Relaxed structures: P-6m2 WC(10-10) on Fm-3m KH(100)

2 cells of WC(10-10) on 1 of KH(100), with [1-21-3] along [011]; the film is strained by −0.8% and −3.2% in the plane and +1.2% along its normal. The learned potential PET-MAD placed the film on the substrate, for up to three pairs of terminations. DFT then relaxed up to 6 Å on each side of the interface, with the rest of the substrate held and the rest of the film rigid, and the same atoms of each slab alone.

The interface (10 C, 7 H, 7 K and 10 W atoms), relaxed in r2SCAN+rVV10:
34
Lattice="3.9764 0 0 0 3.9764 0 0 0 44.8" pbc="T T F"
K 3.976 0 6.967
H 1.983 1.987 7.013
H 3.975 0.004 9.777
K 1.997 1.996 9.78
K 0 0 12.587
H 1.988 1.988 12.587
H 0 0 15.399
K 1.988 1.988 15.399
K 0 0 18.211
H 1.988 1.988 18.211
K 2.005 1.952 21.063
H 0.018 3.936 21.056
H 2.027 1.902 23.78
K 0.033 3.899 24.075
C 0.297 1.533 26.969
C 2.288 3.526 26.969
W 2.285 1.537 27.628
W 0.299 3.524 27.648
C 1.295 0.542 29.35
C 3.28 2.528 29.35
W 3.282 0.54 30.204
W 1.293 2.529 30.205
C 0.3 1.533 31.896
C 2.288 3.522 31.896
W 2.287 1.536 32.757
W 0.298 3.525 32.757
C 1.29 0.54 34.443
C 3.278 2.528 34.443
W 3.279 0.543 35.312
W 1.291 2.531 35.312
C 0.295 1.536 37.014
C 2.284 3.524 37.014
W 2.286 1.538 37.785
W 0.297 3.527 37.785

The strained slab of P-6m2 WC(10-10) alone (10 C and 10 W atoms), relaxed in r2SCAN+rVV10:
20
Lattice="3.9764 0 0 0 3.9764 0 0 0 24" pbc="T T F"
C 0.297 1.531 6.597
C 2.285 3.519 6.597
W 2.285 1.531 7.246
W 0.297 3.519 7.246
C 1.291 0.536 8.957
C 3.279 2.525 8.957
W 3.279 0.536 9.813
W 1.291 2.525 9.813
C 0.297 1.529 11.503
C 2.286 3.517 11.503
W 2.284 1.532 12.363
W 0.296 3.52 12.363
C 1.287 0.536 14.049
C 3.276 2.524 14.049
W 3.277 0.539 14.919
W 1.289 2.527 14.919
C 0.293 1.532 16.621
C 2.281 3.52 16.621
W 2.283 1.534 17.391
W 0.295 3.522 17.391
